Relaxed structures from a DFT study of Ga(NMe2)3 adsorbed on hydroxylated wurtzite ZnO(10-10), with 3.0 terminal OH, 3.0 bridging OH and 3.0 H2O per nm²

They can include metastable forms and reference structures, such as a clean host or a free molecule. Learned potentials proposed many of the starting structures, and made any amorphous part.

A slab (C6GaH50N3O80Zn64), relaxed in r2SCAN+rVV10 with the first 88 atoms held:
204
Lattice="12.9027 0 0 0 10.3924 0 0 0 38" pbc="T T F"
H 1.854 4.167 5.003
H 8.318 4.17 5.008
H 1.847 9.373 5
H 8.319 9.37 5.009
H 6.069 4.037 5.57
H 12.515 4.037 5.569
H 6.075 9.238 5.571
H 12.517 9.236 5.568
O 1.286 4.003 5.761
O 5.088 4.026 5.765
O 7.744 4.007 5.762
O 11.533 4.026 5.764
O 1.282 9.206 5.76
O 5.092 9.226 5.764
O 7.747 9.205 5.763
O 11.533 9.224 5.76
H 4.942 3.122 6.176
H 11.389 3.121 6.174
H 4.946 8.321 6.171
H 11.388 8.32 6.169
H 1.544 2.453 6.562
H 7.999 2.456 6.565
H 1.546 7.647 6.561
H 8.002 7.651 6.565
O 4.84 1.925 7.349
O 11.291 1.925 7.347
Zn 1.596 5.087 7.326
Zn 8.048 5.091 7.327
O 4.841 7.121 7.347
O 11.292 7.121 7.347
Zn 1.595 10.286 7.326
Zn 8.048 10.287 7.33
Zn 4.858 0.016 7.388
Zn 11.307 0.016 7.384
O 1.598 1.899 7.387
O 8.049 1.902 7.389
Zn 4.857 5.213 7.388
Zn 11.308 5.212 7.388
O 1.599 7.095 7.386
O 8.051 7.097 7.39
Zn 3.285 2.573 8.286
Zn 6.37 2.577 8.334
Zn 9.738 2.574 8.288
Zn 12.822 2.575 8.333
O 3.223 4.545 8.29
O 9.675 4.546 8.292
Zn 3.287 7.769 8.285
Zn 6.372 7.772 8.333
Zn 9.739 7.77 8.288
Zn 12.823 7.772 8.332
O 3.223 9.742 8.289
O 9.676 9.742 8.292
O 0.008 4.541 8.365
O 6.46 4.542 8.366
O 0.007 9.737 8.365
O 6.46 9.737 8.367
O 3.217 1.942 10.145
O 9.669 1.943 10.146
O 3.217 7.139 10.144
O 9.669 7.139 10.147
O 0 1.941 10.18
O 6.451 1.942 10.181
Zn 0.002 5.164 10.217
Zn 3.221 5.161 10.169
Zn 6.453 5.164 10.218
Zn 9.673 5.161 10.171
O 0 7.138 10.18
O 6.451 7.138 10.181
Zn 0.001 10.359 10.217
Zn 3.221 10.357 10.169
Zn 6.452 10.36 10.218
Zn 9.673 10.357 10.171
Zn 1.617 2.58 11.08
Zn 4.825 2.575 11.082
Zn 8.068 2.58 11.08
Zn 11.278 2.576 11.082
O 1.624 4.546 11.136
O 4.824 4.545 11.131
O 8.075 4.546 11.136
O 11.277 4.545 11.132
Zn 1.617 7.777 11.079
Zn 4.826 7.771 11.081
Zn 8.068 7.777 11.08
Zn 11.279 7.772 11.082
O 1.623 9.742 11.136
O 4.824 9.74 11.131
O 8.075 9.743 11.136
O 11.276 9.74 11.132
O 1.612 7.155 12.941
O 1.6 1.964 12.953
O 4.843 1.958 12.959
O 8.048 1.963 12.956
O 11.291 1.962 12.959
Zn 1.613 5.187 12.989
Zn 4.838 5.181 12.986
Zn 8.053 5.188 12.99
Zn 11.29 5.183 12.985
O 4.846 7.154 12.956
O 8.043 7.157 12.952
O 11.293 7.156 12.952
Zn 1.613 10.389 12.987
Zn 4.842 10.378 12.985
Zn 8.055 10.386 12.989
Zn 11.289 10.384 12.982
Zn -0.001 2.579 13.915
Zn 3.218 2.582 13.884
Zn 6.447 2.578 13.924
Zn 9.666 2.584 13.882
O 0.003 4.554 13.918
O 3.222 4.554 13.911
O 6.45 4.556 13.932
O 9.669 4.556 13.904
Zn 0.01 7.784 13.882
Zn 3.222 7.776 13.879
Zn 6.447 7.77 13.927
Zn 9.664 7.779 13.866
O 6.453 9.75 13.932
O 0.001 9.762 13.922
O 3.222 9.751 13.903
O 9.671 9.754 13.904
O 3.204 1.952 15.731
O 9.663 1.96 15.735
Zn 9.732 5.195 15.748
O 0.024 7.164 15.743
O 3.215 7.155 15.722
O 9.662 7.162 15.715
Zn 9.739 10.387 15.747
O 6.448 1.952 15.802
O 12.899 1.969 15.797
Zn 3.298 5.191 15.762
Zn 6.37 5.183 15.794
Zn 12.848 5.195 15.772
O 6.439 7.159 15.807
Zn 3.298 10.379 15.751
Zn 6.379 10.372 15.792
Zn 12.842 10.391 15.78
Zn 11.291 7.844 16.618
Zn 4.812 2.625 16.703
Zn 11.271 2.638 16.701
O 1.613 4.519 16.702
O 4.826 4.53 16.741
O 8.058 4.508 16.696
O 11.285 4.548 16.712
Zn 4.806 7.821 16.725
O 1.615 9.703 16.688
O 4.828 9.734 16.743
O 8.07 9.698 16.704
O 11.283 9.753 16.737
Zn 1.621 2.517 16.773
Zn 8.071 2.508 16.768
Zn 1.622 7.685 16.771
Zn 8.058 7.679 16.788
H 1.659 5.087 17.524
H 8.093 5.082 17.517
H 1.661 10.253 17.513
H 8.11 10.254 17.525
H 11.304 5.749 17.795
H 4.718 0.531 17.91
H 11.181 0.542 17.885
H 4.712 5.755 17.965
O 11.227 6.668 18.207
O 1.908 1.425 18.337
O 4.576 1.434 18.328
O 8.383 1.429 18.346
O 11.045 1.435 18.329
H 9.333 6.484 18.263
O 1.913 6.6 18.328
O 8.368 6.583 18.345
O 4.527 6.657 18.344
H 3.596 1.451 18.523
H 10.062 1.46 18.518
H 3.527 6.648 18.497
H 12.749 9.067 18.922
H 1.329 1.607 19.082
H 7.801 1.621 19.086
H 1.342 6.824 19.092
H 10.053 9.055 19.064
H 10.177 3.922 19.244
H 12.673 3.793 19.302
H 1.429 9.156 19.715
C 0.36 8.96 19.883
Ga 11.543 6.641 20.047
H 9.067 7.126 19.983
C 9.806 9 20.125
C 10.235 4.177 20.318
H 8.824 9.454 20.281
C 12.62 4.09 20.368
N 0.163 7.632 20.434
H 12.894 9.762 20.545
H 0.636 4.632 20.606
H 9.343 4.761 20.559
N 9.8 7.586 20.558
N 11.448 4.894 20.675
H 10.554 9.556 20.69
H 10.174 3.23 20.872
H 12.611 3.161 20.955
H 1.886 7.608 21.647
C 0.797 7.487 21.732
C 9.479 7.455 21.989
H 0.599 6.497 22.146
H 8.507 7.902 22.212
H 9.472 6.401 22.264
H 0.445 8.235 22.461
H 10.246 7.962 22.576
